Relaxed point defects in SrSmSbS4 (Pnma)

Each is one defect in a periodic cell, named by the atoms that it adds and removes. Nearby atoms may have rearranged, and its site needn't be the most stable one. Unless it was free, the lattice is the bulk crystal's, which may come from another functional.

One interstitial Sm atom (S48Sb12Sm13Sr12, charge +3), loosely relaxed in r2SCAN+rVV10:
85
Lattice="11.5226 0 0 0 12.1531 0 0 0 14.4443" pbc="T T T"
S 9.44 0.963 0.005
S 9.441 5.111 0.004
S 2.129 7.029 0.148
S 2.136 11.206 0.148
Sm 0.466 9.122 0.631
S 5.085 3.037 1.3
S 5.216 7.096 1.315
S 5.217 11.129 1.313
Sm 6.975 1.04 1.434
Sm 6.976 5.032 1.435
Sm 7.094 9.112 1.362
Sb 10.651 3.043 1.558
Sb 10.549 6.666 1.707
Sb 10.547 11.571 1.71
Sr 3.137 0.992 2.269
Sr 3.133 5.082 2.266
Sr 3.423 9.112 2.486
S 8.509 3.036 2.823
S 8.461 7.033 2.887
S 8.46 11.195 2.888
S 0.076 1.155 3.08
S 0.074 4.926 3.08
S 0.177 9.111 3.233
S 5.845 1.044 4.172
S 5.845 5.038 4.172
S 5.928 9.117 4.188
S 2.745 3.038 4.453
S 2.785 7.054 4.486
S 2.785 11.174 4.486
Sr 8.795 1.039 5.139
Sr 8.795 5.032 5.136
Sr 8.883 9.112 5.081
Sb 4.991 3.037 5.639
Sb 5.007 7.065 5.692
Sb 5.007 11.161 5.693
Sm 1.303 9.114 5.847
Sm 1.309 1.024 5.909
S 10.931 3.039 5.909
Sm 1.311 5.053 5.911
S 10.938 7.047 5.878
S 10.937 11.183 5.876
S 7.778 7.094 7.143
S 7.779 11.124 7.143
S 7.791 3.032 7.164
S 3.773 1.012 7.316
S 3.773 5.073 7.319
S 3.778 9.12 7.279
Sm 10.239 7.081 8.544
S 0.613 9.114 8.519
Sm 10.24 11.147 8.544
S 0.623 1.038 8.565
Sm 10.248 3.036 8.592
S 0.622 5.035 8.566
Sb 6.565 1.007 8.816
Sb 6.563 5.064 8.817
Sb 6.559 9.111 8.803
Sr 2.737 7.064 9.312
Sr 2.738 11.169 9.312
Sr 2.734 3.039 9.379
S 8.793 1.01 10.014
S 8.793 5.064 10.012
S 8.783 9.114 9.98
S 5.703 3.034 10.302
S 5.696 7.065 10.294
S 5.697 11.155 10.294
S 11.424 7.03 11.197
S 11.423 11.195 11.2
S 11.427 3.037 11.455
S 3.102 9.116 11.452
S 3.019 1.011 11.639
S 3.018 5.067 11.638
Sb 0.751 9.111 12.113
Sr 8.377 3.04 12.163
Sr 8.389 7.109 12.176
Sr 8.391 11.121 12.179
Sb 0.881 1.105 12.888
Sb 0.878 4.967 12.885
Sm 4.512 3.04 13.019
Sm 4.51 11.148 13.05
Sm 4.505 7.085 13.053
S 6.342 9.114 13.113
S 6.393 1.02 13.151
S 6.391 5.059 13.153
S 9.433 9.112 14.247
S 2.002 3.038 14.441

One interstitial Sm atom (S48Sb12Sm13Sr12, charge +2, atomic moments summing to 0.6 μB), relaxed in r2SCAN+rVV10:
85
Lattice="11.5226 0 0 0 12.1531 0 0 0 14.4443" pbc="T T T"
S 9.444 0.98 0.009
S 9.445 5.097 0.008
S 2.08 3.038 0.11
S 2.159 7.036 0.186
S 2.164 11.197 0.184
Sm 0.503 9.118 0.423
S 5.149 3.037 1.339
S 5.232 7.096 1.322
S 5.232 11.131 1.321
Sm 7.001 1.031 1.438
Sm 7.002 5.041 1.439
Sm 7.091 9.113 1.368
Sb 10.689 3.042 1.546
Sb 10.588 6.714 1.693
Sb 10.589 11.52 1.695
Sr 3.144 1.007 2.239
Sr 3.142 5.065 2.236
Sr 3.396 9.113 2.449
S 8.538 3.036 2.82
S 8.496 7.052 2.886
S 8.497 11.176 2.886
S 0.087 1.125 3.076
S 0.087 4.956 3.076
S 0.22 9.117 3.121
S 5.865 1.038 4.19
S 5.864 5.046 4.19
S 5.927 9.118 4.197
S 2.763 3.038 4.444
S 2.796 7.055 4.476
S 2.796 11.174 4.479
Sr 8.814 1.034 5.124
Sr 8.813 5.037 5.123
Sr 8.881 9.112 5.1
Sb 4.999 3.037 5.646
Sb 5.004 7.069 5.696
Sb 5.005 11.158 5.697
Sm 1.308 9.113 5.826
Sm 1.312 1.029 5.887
S 10.928 3.04 5.89
Sm 1.313 5.049 5.887
S 10.948 7.062 5.892
S 10.948 11.169 5.892
S 7.795 3.031 7.143
S 7.805 7.098 7.159
S 7.808 11.12 7.161
S 3.752 1.008 7.311
S 3.751 5.078 7.313
S 3.767 9.121 7.291
S 0.629 1.054 8.535
S 0.627 5.018 8.535
S 0.609 9.114 8.533
Sm 10.243 3.035 8.579
Sm 10.249 7.057 8.588
Sm 10.251 11.171 8.589
Sb 6.544 1.021 8.807
Sb 6.541 5.054 8.807
Sb 6.581 9.114 8.822
Sr 2.738 7.063 9.343
Sr 2.74 11.17 9.345
Sr 2.719 3.039 9.392
S 8.753 1.035 9.998
S 8.752 5.038 9.993
S 8.812 9.115 10.023
S 5.68 3.035 10.295
S 5.696 7.057 10.29
S 5.697 11.164 10.291
S 11.337 6.736 11.284
S 11.338 11.485 11.289
S 11.412 3.035 11.47
S 3.086 9.114 11.496
S 3 1.025 11.656
S 3 5.053 11.653
Sb 0.601 9.107 11.832
Sr 8.365 3.04 12.179
Sr 8.38 7.082 12.196
Sr 8.382 11.149 12.2
Sb 0.831 1.102 12.891
Sb 0.833 4.966 12.89
Sm 4.479 3.041 13.069
Sm 4.484 7.085 13.056
S 6.331 9.114 13.113
Sm 4.488 11.146 13.053
S 6.378 1.026 13.158
S 6.378 5.054 13.161
S 9.404 9.113 14.249

One interstitial Sb atom (S48Sb13Sm12Sr12, charge +5), loosely relaxed in r2SCAN+rVV10:
85
Lattice="11.5226 0 0 0 12.1531 0 0 0 14.4443" pbc="T T T"
S 1.944 3.076 0.031
S 1.97 7.026 0.032
S 1.994 11.139 0.112
Sm 7.096 1.056 1.309
S 5.123 3.036 1.29
Sm 7.019 5.063 1.321
S 5.131 7.091 1.302
Sm 7.091 9.069 1.315
Sb 10.718 3.079 1.538
Sb 10.71 7.046 1.53
Sb 10.738 11.136 1.538
S 5.134 11.147 1.607
Sr 2.898 1.111 2.035
Sr 2.903 9.011 2.037
Sr 3.039 5.06 2.132
S 8.489 3.057 2.741
S 8.495 7.061 2.744
S 8.504 11.14 2.717
S 0.05 1.028 3.033
S 0.072 5.061 3.033
S 0.058 9.112 3.031
S 6.037 1.234 4.063
S 6.009 8.919 4.073
S 5.843 5.057 4.214
S 2.687 11.134 4.21
Sb 5.123 11.149 4.304
S 2.778 3.028 4.419
S 2.772 7.088 4.415
Sr 8.953 1.024 4.914
Sr 8.915 5.057 4.94
Sr 8.94 9.098 4.919
Sb 4.913 3.187 5.675
Sb 4.901 6.929 5.68
Sm 1.24 1.017 5.776
Sm 1.26 5.06 5.788
Sm 1.235 9.102 5.772
S 10.928 3.043 5.885
S 10.926 7.079 5.882
S 10.914 11.137 5.878
S 7.827 11.144 6.922
S 7.877 7.015 7.147
S 7.878 3.089 7.156
S 3.744 5.072 7.235
Sb 5.209 11.124 7.239
S 3.657 0.911 7.357
S 3.645 9.187 7.354
S 0.593 1.008 8.484
S 0.677 5.06 8.512
S 0.592 9.107 8.482
Sm 10.305 3.058 8.611
Sm 10.3 7.059 8.608
Sm 10.214 11.132 8.581
Sb 6.702 1.395 8.769
Sb 6.659 5.059 8.782
Sb 6.694 8.714 8.769
Sr 2.637 3.016 9.488
Sr 2.632 7.109 9.491
Sr 2.434 11.137 9.572
S 5.481 11.12 9.744
S 8.777 1.028 10.02
S 8.804 5.061 10.036
S 8.77 9.092 10.016
S 5.697 3.101 10.272
S 5.699 7.017 10.276
S 11.442 3.021 11.348
S 11.377 11.131 11.347
S 11.438 7.11 11.351
S 3.013 5.063 11.645
S 2.99 1.003 11.678
S 2.991 9.124 11.682
Sr 8.451 3.042 12.268
Sr 8.447 7.086 12.271
Sr 8.471 11.14 12.299
Sb 0.727 1.056 12.83
Sb 0.779 5.076 12.837
Sb 0.726 9.098 12.824
S 6.289 0.925 13.076
Sm 4.46 3.041 13.07
S 6.358 5.063 13.093
Sm 4.459 7.086 13.077
S 6.286 9.207 13.083
Sm 4.332 11.145 13.136
S 9.507 1.048 14.314
S 9.507 5.066 14.345
S 9.499 9.089 14.322

One interstitial Sb atom (S48Sb13Sm12Sr12, charge +3), relaxed in r2SCAN+rVV10:
85
Lattice="11.5226 0 0 0 12.1531 0 0 0 14.4443" pbc="T T T"
S 9.462 0.953 0.018
S 2.016 3.039 0.008
S 9.464 5.111 0.014
S 2.137 7.074 0.166
S 2.138 11.174 0.16
Sb 0.471 9.123 0.481
S 5.1 3.036 1.303
S 5.201 7.088 1.314
S 5.2 11.134 1.313
Sm 6.992 1.031 1.429
Sm 6.994 5.038 1.427
Sm 7.065 9.111 1.375
Sb 10.649 3.04 1.564
Sb 10.604 6.76 1.728
Sb 10.599 11.477 1.729
Sr 3.144 0.994 2.276
Sr 3.142 5.078 2.275
Sr 3.329 9.11 2.424
S 8.506 3.035 2.827
S 8.473 7.049 2.879
S 8.471 11.176 2.88
S 0.088 1.122 3.084
S 0.082 4.954 3.086
S 0.119 9.104 3.167
S 5.847 1.03 4.171
S 5.844 5.05 4.17
S 5.898 9.116 4.172
S 2.749 3.037 4.452
S 2.775 7.058 4.478
S 2.775 11.167 4.476
Sr 8.8 1.032 5.127
Sr 8.802 5.037 5.125
Sr 8.856 9.111 5.082
Sb 4.988 3.037 5.646
Sb 5 7.076 5.675
Sb 4.998 11.15 5.675
Sm 1.302 9.114 5.846
Sm 1.301 1.023 5.903
S 10.925 3.037 5.91
Sm 1.302 5.051 5.904
S 10.936 7.064 5.878
S 10.937 11.163 5.876
S 7.78 7.091 7.146
S 7.781 11.127 7.148
S 7.794 3.035 7.168
S 3.767 1.02 7.311
S 3.767 5.062 7.31
S 3.764 9.12 7.287
Sm 10.234 7.082 8.55
S 0.617 9.112 8.543
Sm 10.235 11.143 8.549
S 0.617 1.028 8.57
Sm 10.248 3.038 8.595
S 0.619 5.047 8.571
Sb 6.564 1.013 8.821
Sb 6.565 5.061 8.819
Sb 6.559 9.112 8.802
Sr 2.751 7.061 9.31
Sr 2.749 11.173 9.311
Sr 2.727 3.04 9.381
S 8.794 1.015 10.017
S 8.793 5.062 10.017
S 8.78 9.113 9.986
S 5.7 3.035 10.301
S 5.688 7.07 10.294
S 5.688 11.153 10.294
S 11.393 7.017 11.246
S 11.4 11.207 11.242
S 11.443 3.042 11.465
S 3.081 9.116 11.482
S 3.013 1.013 11.647
S 3.014 5.069 11.647
Sb 0.728 9.113 12.111
Sr 8.402 3.04 12.197
Sr 8.38 7.102 12.19
Sr 8.381 11.13 12.188
Sb 0.88 1.116 12.911
Sb 0.877 4.963 12.907
Sm 4.519 3.041 13.024
S 6.396 5.056 13.149
Sm 4.52 7.079 13.052
S 6.331 9.117 13.106
Sm 4.52 11.157 13.051
S 6.397 1.024 13.15
S 9.356 9.115 14.233

One interstitial Sb atom (S48Sb13Sm12Sr12, charge +4, atomic moments summing to 0.7 μB), relaxed in r2SCAN+rVV10:
85
Lattice="11.5226 0 0 0 12.1531 0 0 0 14.4443" pbc="T T T"
S 1.986 3.076 0.019
S 1.993 7.036 0.024
S 2.003 11.138 0.114
Sm 7.088 1.061 1.322
S 5.135 3.049 1.275
Sm 7.031 5.063 1.311
S 5.137 7.077 1.28
Sm 7.085 9.061 1.325
Sb 10.725 3.078 1.528
Sb 10.722 7.046 1.523
S 5.144 11.142 1.592
Sb 10.736 11.138 1.552
Sr 2.922 1.104 2.053
Sr 3.049 5.06 2.128
Sr 2.923 9.018 2.054
S 8.515 3.068 2.729
S 8.517 7.054 2.734
S 8.496 11.137 2.731
S 0.051 1.026 3.028
S 0.085 5.062 3.025
S 0.051 9.104 3.026
S 6.023 1.321 4.054
S 6.007 8.822 4.06
S 5.846 5.06 4.219
S 2.7 11.135 4.226
Sb 5.166 11.144 4.316
S 2.773 3.038 4.412
S 2.769 7.081 4.41
Sr 8.939 1.026 4.925
Sr 8.916 5.058 4.939
Sr 8.931 9.097 4.931
Sb 4.919 3.171 5.666
Sb 4.908 6.949 5.673
Sm 1.247 1.015 5.777
Sm 1.261 5.061 5.795
Sm 1.241 9.106 5.774
S 10.924 3.043 5.884
S 10.921 7.079 5.882
S 10.937 11.139 5.853
S 7.892 11.147 6.957
S 7.867 3.086 7.156
S 7.866 7.025 7.153
S 3.713 5.07 7.251
Sb 5.2 11.12 7.281
S 3.636 0.932 7.367
S 3.62 9.163 7.368
S 0.573 1.013 8.483
S 0.65 5.06 8.519
S 0.57 9.106 8.482
Sm 10.29 3.06 8.608
Sm 10.288 7.06 8.607
Sm 10.219 11.136 8.567
Sb 6.694 1.367 8.777
Sb 6.641 5.058 8.77
Sb 6.693 8.748 8.777
Sr 2.632 3.02 9.465
Sr 2.625 7.106 9.469
Sr 2.426 11.138 9.566
S 5.492 11.126 9.829
S 8.775 1.026 10.026
S 8.786 5.062 10.033
S 8.772 9.096 10.023
S 5.69 3.092 10.264
S 5.691 7.028 10.264
S 11.436 3.02 11.355
S 11.432 7.108 11.357
S 11.377 11.134 11.356
S 3.014 5.064 11.628
S 2.982 1.005 11.668
S 2.982 9.122 11.671
Sr 8.445 3.04 12.267
Sr 8.443 7.088 12.269
Sr 8.464 11.14 12.3
Sb 0.733 1.051 12.834
Sb 0.789 5.07 12.838
Sb 0.73 9.093 12.83
S 6.287 0.926 13.082
Sm 4.462 3.039 13.057
S 6.356 5.065 13.076
Sm 4.459 7.089 13.061
S 6.285 9.203 13.086
Sm 4.338 11.144 13.122
S 9.487 1.038 14.316
S 9.498 5.064 14.326
S 9.485 9.092 14.321

One interstitial Sb atom (S48Sb13Sm12Sr12, charge +2, atomic moments summing to 0.6 μB), loosely relaxed in r2SCAN+rVV10:
85
Lattice="11.5226 0 0 0 12.1531 0 0 0 14.4443" pbc="T T T"
S 9.501 1.028 0.026
S 9.498 5.021 0.017
Sb 0.568 9.126 0.019
S 2.088 3.036 0.102
S 2.162 7.121 0.14
S 2.163 11.131 0.134
S 5.159 3.038 1.331
S 5.197 7.08 1.302
S 5.198 11.142 1.303
Sm 7.038 1.023 1.424
Sm 7.041 5.047 1.42
Sm 7.049 9.109 1.368
Sb 10.643 3.048 1.551
Sb 10.699 6.978 1.82
Sb 10.684 11.28 1.8
Sr 3.141 1.002 2.256
Sr 3.138 5.07 2.256
Sr 3.253 9.11 2.357
S 8.515 3.037 2.851
S 8.483 7.08 2.882
S 8.479 11.144 2.88
S 0.095 1.019 3.114
S 0.091 5.056 3.117
S 0.046 9.107 3.231
S 5.857 1.011 4.175
S 5.857 5.068 4.173
S 5.876 9.116 4.171
S 2.764 3.036 4.434
S 2.773 7.08 4.474
S 2.774 11.144 4.471
Sr 8.833 1.012 5.1
Sr 8.835 5.056 5.102
Sr 8.86 9.111 5.105
Sb 4.991 3.036 5.641
Sb 5.003 7.078 5.656
Sb 4.999 11.144 5.659
Sm 1.298 1.023 5.874
S 10.924 3.035 5.894
Sm 1.298 5.047 5.875
Sm 1.304 9.113 5.886
S 10.95 7.085 5.958
S 10.948 11.141 5.957
S 7.805 3.032 7.138
S 7.799 7.098 7.168
S 7.802 11.121 7.17
S 3.752 1.038 7.288
S 3.752 5.047 7.288
S 3.755 9.118 7.314
S 0.623 1.042 8.549
Sm 10.243 3.04 8.584
S 0.625 5.033 8.55
Sm 10.22 7.04 8.62
Sm 10.222 11.182 8.62
S 0.611 9.11 8.663
Sb 6.549 1.041 8.806
Sb 6.547 5.031 8.805
Sb 6.582 9.114 8.806
Sr 2.8 7.028 9.315
Sr 2.797 11.205 9.313
Sr 2.708 3.041 9.391
S 8.753 1.052 10.01
S 8.748 5.023 10.011
S 8.797 9.112 10.037
S 5.663 3.035 10.284
S 5.7 7.053 10.283
S 5.699 11.17 10.283
S 11.303 11.484 11.346
S 11.291 6.74 11.351
S 11.446 3.039 11.486
S 3.054 9.118 11.484
S 2.998 1.029 11.658
S 2.994 5.053 11.663
Sb 0.579 9.116 11.675
Sr 8.372 7.068 12.231
Sr 8.377 11.162 12.229
Sr 8.435 3.039 12.267
Sb 0.847 1.131 12.943
Sb 0.833 4.95 12.936
Sm 4.513 7.077 13.027
Sm 4.516 11.162 13.026
Sm 4.502 3.04 13.06
S 6.385 5.05 13.149
S 6.311 9.118 13.084
S 6.39 1.03 13.152
S 9.325 9.113 14.222

S in place of one Sr atom (S49Sb12Sm12Sr11, charge -2), relaxed in r2SCAN+rVV10:
84
Lattice="11.5226 0 0 0 12.1531 0 0 0 14.4443" pbc="T T T"
S 9.375 0.985 0.024
S 2.074 7.19 0.119
S 2.088 3.47 0.189
S 2.683 1.495 0.516
S 5.187 7.108 1.326
S 5.137 11.084 1.319
S 5.277 3.166 1.371
Sm 7.107 5.115 1.357
Sm 7.045 9.121 1.376
Sm 6.897 1.018 1.461
Sb 10.78 7.102 1.603
Sb 10.733 2.994 1.659
Sb 10.676 11.211 1.658
Sr 3.09 9.181 2.224
Sr 3.237 5.071 2.341
S 8.523 3.068 2.816
S 8.564 7.112 2.822
S 8.48 11.122 2.846
S 0.107 5.054 3.079
S 0.097 9.125 3.085
S 11.456 1.018 3.168
S 5.894 5.1 4.223
S 5.891 9.112 4.211
S 5.944 1.01 4.282
S 2.786 3.025 4.438
S 2.785 11.147 4.444
S 2.788 7.118 4.464
Sr 8.883 5.061 5.043
Sr 8.891 1.014 5.061
Sr 8.874 9.113 5.064
Sb 4.955 11.153 5.645
Sb 4.948 3.012 5.657
Sb 5.01 7.094 5.675
Sm 1.336 1.009 5.781
Sm 1.321 5.045 5.837
S 10.944 3.041 5.929
S 10.95 7.09 5.908
Sm 1.324 9.135 5.863
S 10.946 11.131 5.937
S 7.807 7.069 7.136
S 7.846 3.029 7.18
S 7.858 11.122 7.187
S 3.719 1.03 7.316
S 3.71 5.081 7.34
S 3.711 9.104 7.369
S 0.605 1.002 8.519
S 0.598 5.049 8.517
Sm 10.249 3.034 8.642
Sm 10.216 7.058 8.597
S 0.581 9.084 8.562
Sm 10.254 11.128 8.647
Sb 6.566 1.003 8.809
Sb 6.527 5.024 8.805
Sb 6.545 9.115 8.814
Sr 2.656 3.032 9.413
Sr 2.674 7.067 9.399
Sr 2.662 11.118 9.398
S 8.717 5.043 10.027
S 8.753 9.099 10.043
S 8.756 1.002 10.057
S 5.646 3.003 10.281
S 5.664 7.077 10.267
S 5.656 11.134 10.276
S 11.347 6.952 11.276
S 11.393 3.031 11.38
S 11.427 11.101 11.416
S 2.967 0.974 11.596
S 2.993 5.051 11.611
S 3.014 9.083 11.603
Sr 8.438 3.026 12.309
Sr 8.411 7.077 12.262
Sr 8.458 11.132 12.313
Sb 0.666 5.044 12.658
Sb 0.828 9.04 12.882
Sb 0.93 0.77 13.047
S 6.35 1.006 13.147
S 6.34 5.062 13.105
Sm 4.45 7.08 13.07
S 6.345 9.116 13.108
Sm 4.466 11.166 13.095
Sm 4.43 2.994 13.153
S 9.503 5.075 14.339
S 9.482 9.101 14.376
S 1.922 10.843 14.366

S in place of one Sr atom (S49Sb12Sm12Sr11, charge -4), loosely relaxed in r2SCAN+rVV10:
84
Lattice="11.5226 0 0 0 12.1531 0 0 0 14.4443" pbc="T T T"
S 9.379 1.015 0.08
S 2.073 7.09 0.185
S 3.353 1.016 0.428
S 5.196 7.088 1.349
S 5.275 3.224 1.416
Sm 7.117 5.125 1.361
Sm 7.116 9.05 1.359
S 5.277 10.955 1.416
Sm 6.865 1.013 1.473
Sb 10.693 2.98 1.62
Sb 10.858 7.09 1.599
Sb 10.696 11.202 1.627
Sr 3.101 5.032 2.199
Sr 3.103 9.146 2.199
S 8.496 3.065 2.845
S 8.606 7.089 2.831
S 8.497 11.111 2.843
S 11.51 1.013 3.126
S 0.11 5.066 3.08
S 0.11 9.115 3.078
S 5.938 1.018 4.304
S 5.904 5.106 4.253
S 5.9 9.078 4.254
S 2.792 3.035 4.427
S 2.802 7.09 4.445
S 2.791 11.146 4.425
Sr 8.899 1.01 5.047
Sr 8.877 5.059 5.053
Sr 8.876 9.114 5.053
Sb 4.937 3.031 5.67
Sb 5.015 7.091 5.685
Sb 4.933 11.154 5.672
Sm 1.334 1.014 5.77
Sm 1.322 5.05 5.824
Sm 1.32 9.131 5.824
S 10.944 3.039 5.922
S 10.944 7.091 5.883
S 10.945 11.142 5.923
S 7.778 7.082 7.106
S 7.857 3.03 7.171
S 7.858 11.134 7.173
S 3.694 1.015 7.319
S 3.667 5.059 7.366
S 3.667 9.131 7.364
S 0.589 1.013 8.506
S 0.568 5.058 8.488
S 0.566 9.117 8.486
Sm 10.185 7.086 8.577
Sm 10.244 3.045 8.667
Sm 10.245 11.131 8.67
Sb 6.548 1.016 8.813
Sb 6.498 5.035 8.802
Sb 6.499 9.151 8.803
Sr 2.591 7.091 9.434
Sr 2.601 3.054 9.461
Sr 2.598 11.13 9.463
S 8.685 5.051 10.012
S 8.686 9.124 10.014
S 8.736 1.014 10.059
S 5.631 7.085 10.242
S 5.626 3.014 10.27
S 5.624 11.158 10.269
S 11.257 7.089 11.093
S 11.392 3.058 11.408
S 11.393 11.12 11.409
S 2.993 1.015 11.599
S 2.992 5.083 11.614
S 2.996 9.097 11.611
Sr 8.423 7.088 12.227
Sr 8.469 3.034 12.322
Sr 8.473 11.144 12.322
Sb 0.664 5.078 12.716
Sb 0.671 9.103 12.72
S 6.413 1.013 13.146
S 6.347 5.08 13.111
Sm 4.423 7.091 13.091
S 6.348 9.101 13.11
Sm 4.411 2.977 13.203
Sm 4.412 11.205 13.204
Sb 1.325 1.016 13.494
S 9.513 5.057 14.343
S 9.515 9.116 14.341
S 1.817 3.536 14.402
S 1.824 10.642 14.401

S in place of one Sr atom (S49Sb12Sm12Sr11, charge -3, atomic moments summing to 0.7 μB), relaxed in r2SCAN+rVV10:
84
Lattice="11.5226 0 0 0 12.1531 0 0 0 14.4443" pbc="T T T"
S 9.379 1.013 0.066
S 2.055 7.091 0.136
S 3.103 0.986 0.477
S 5.18 7.087 1.338
S 5.225 3.17 1.386
Sm 7.083 5.102 1.367
Sm 7.093 9.063 1.362
S 5.24 10.995 1.386
Sm 6.881 1.01 1.475
Sb 10.688 2.976 1.64
Sb 10.819 7.091 1.597
Sb 10.692 11.211 1.645
Sr 3.095 5.03 2.205
Sr 3.1 9.146 2.204
S 8.493 3.067 2.843
S 8.58 7.084 2.824
S 8.495 11.107 2.84
S 0.101 5.062 3.081
S 0.102 9.118 3.079
S 11.486 1.012 3.151
S 5.898 5.097 4.229
S 5.896 9.085 4.23
S 5.943 1.017 4.293
S 2.784 3.039 4.43
S 2.798 7.089 4.437
S 2.786 11.143 4.424
Sr 8.895 1.01 5.063
Sr 8.877 5.064 5.058
Sr 8.875 9.108 5.054
Sb 4.939 3.026 5.656
Sb 5.012 7.091 5.663
Sb 4.936 11.154 5.657
Sm 1.337 1.012 5.774
Sm 1.324 5.056 5.836
Sm 1.322 9.127 5.831
S 10.949 3.046 5.935
S 10.942 7.091 5.905
S 10.946 11.135 5.932
S 7.794 7.083 7.134
S 7.859 3.038 7.184
S 7.857 11.127 7.181
S 3.707 1.016 7.315
S 3.689 5.065 7.36
S 3.687 9.124 7.354
S 0.599 1.014 8.514
S 0.577 5.07 8.522
S 0.577 9.114 8.513
Sm 10.203 7.091 8.602
Sm 10.25 3.042 8.667
Sm 10.249 11.137 8.665
Sb 6.56 1.018 8.814
Sb 6.517 5.043 8.812
Sb 6.514 9.15 8.809
Sr 2.629 3.054 9.436
Sr 2.638 7.093 9.41
Sr 2.628 11.132 9.432
S 8.712 5.057 10.032
S 8.707 9.122 10.029
S 8.745 1.014 10.067
S 5.64 3.013 10.278
S 5.649 7.087 10.258
S 5.636 11.162 10.278
S 11.312 7.111 11.205
S 11.409 3.047 11.421
S 11.408 11.133 11.415
S 2.991 1.015 11.588
S 3.003 5.082 11.604
S 3.007 9.101 11.599
Sr 8.465 3.037 12.324
Sr 8.412 7.088 12.253
Sr 8.469 11.141 12.323
Sb 0.72 5.06 12.741
Sb 0.721 9.126 12.724
S 6.393 1.011 13.15
S 6.335 5.063 13.114
Sm 4.43 7.089 13.083
S 6.34 9.111 13.111
Sm 4.423 2.971 13.17
Sm 4.429 11.203 13.167
Sb 1.18 1.029 13.324
S 9.509 9.107 14.342
S 1.893 3.477 14.393
S 9.498 5.061 14.356
S 1.902 10.71 14.39

S in place of one Sm atom (S49Sb12Sm11Sr12, charge +1), loosely relaxed in r2SCAN+rVV10:
84
Lattice="11.5226 0 0 0 12.1531 0 0 0 14.4443" pbc="T T T"
S 2.011 7.093 0.032
S 2.03 3.045 0.059
S 2.027 11.141 0.066
S 5.136 3.037 1.308
Sm 7.01 5.057 1.35
S 5.128 7.089 1.283
S 5.133 11.134 1.31
Sm 7.012 1.005 1.377
Sm 7.014 9.119 1.351
Sb 10.648 7.076 1.526
Sb 10.738 2.97 1.605
Sb 10.738 11.189 1.606
Sr 3.042 5.046 2.169
Sr 3.039 9.132 2.177
Sr 3.061 1.013 2.293
S 8.505 3.027 2.786
S 8.47 7.086 2.757
S 8.508 11.146 2.793
S 0.052 1.01 3.025
S 0.029 4.95 3.144
S 0.027 9.231 3.148
S 5.88 5.082 4.141
S 5.883 9.101 4.139
S 5.809 1.014 4.15
S 2.776 3.066 4.443
S 2.75 7.088 4.41
S 2.777 11.121 4.443
Sr 8.851 5.126 4.928
Sr 8.847 9.044 4.93
Sr 8.698 1.012 5.043
Sb 4.942 3.069 5.6
Sb 4.982 7.094 5.585
Sb 4.942 11.113 5.603
Sm 1.354 5.038 5.801
Sm 1.355 9.15 5.8
S 10.952 7.093 5.888
S 11.094 2.636 6.048
S 11.096 11.554 6.051
S 0.855 1.018 6.409
S 8.023 3.232 7.041
S 8.032 10.953 7.028
S 7.797 7.075 7.146
S 3.732 5.105 7.279
S 3.731 9.082 7.283
S 3.957 1.013 7.522
S 0.703 1.014 8.531
S 0.578 5.017 8.477
S 0.579 9.165 8.475
Sm 10.261 7.092 8.588
Sb 6.606 5.104 8.708
Sb 6.589 9.068 8.727
Sm 10.158 11.119 8.746
Sb 6.36 1.007 8.778
Sm 10.165 3.059 8.75
Sr 2.785 3.094 9.374
Sr 2.653 7.094 9.379
Sr 2.777 11.09 9.382
S 8.792 1.012 10.046
S 8.75 5.102 10.033
S 8.745 9.08 10.036
S 5.705 2.979 10.236
S 5.657 7.096 10.197
S 5.701 11.183 10.239
S 11.45 7.092 11.343
S 11.452 3.01 11.364
S 11.45 11.167 11.364
S 2.966 1.017 11.625
S 3.006 5.069 11.62
S 3.009 9.111 11.628
Sr 8.441 3.022 12.274
Sr 8.432 7.091 12.264
Sr 8.443 11.158 12.282
Sb 0.805 5.069 12.839
Sb 0.8 9.108 12.837
Sb 0.79 1.01 12.894
Sm 4.476 7.088 13.028
S 6.338 1.014 13.116
Sm 4.455 3.026 13.055
S 6.351 5.044 13.082
S 6.345 9.135 13.085
Sm 4.452 11.161 13.059
S 9.431 1.018 14.353
S 9.482 5.184 14.373
S 9.483 8.998 14.373
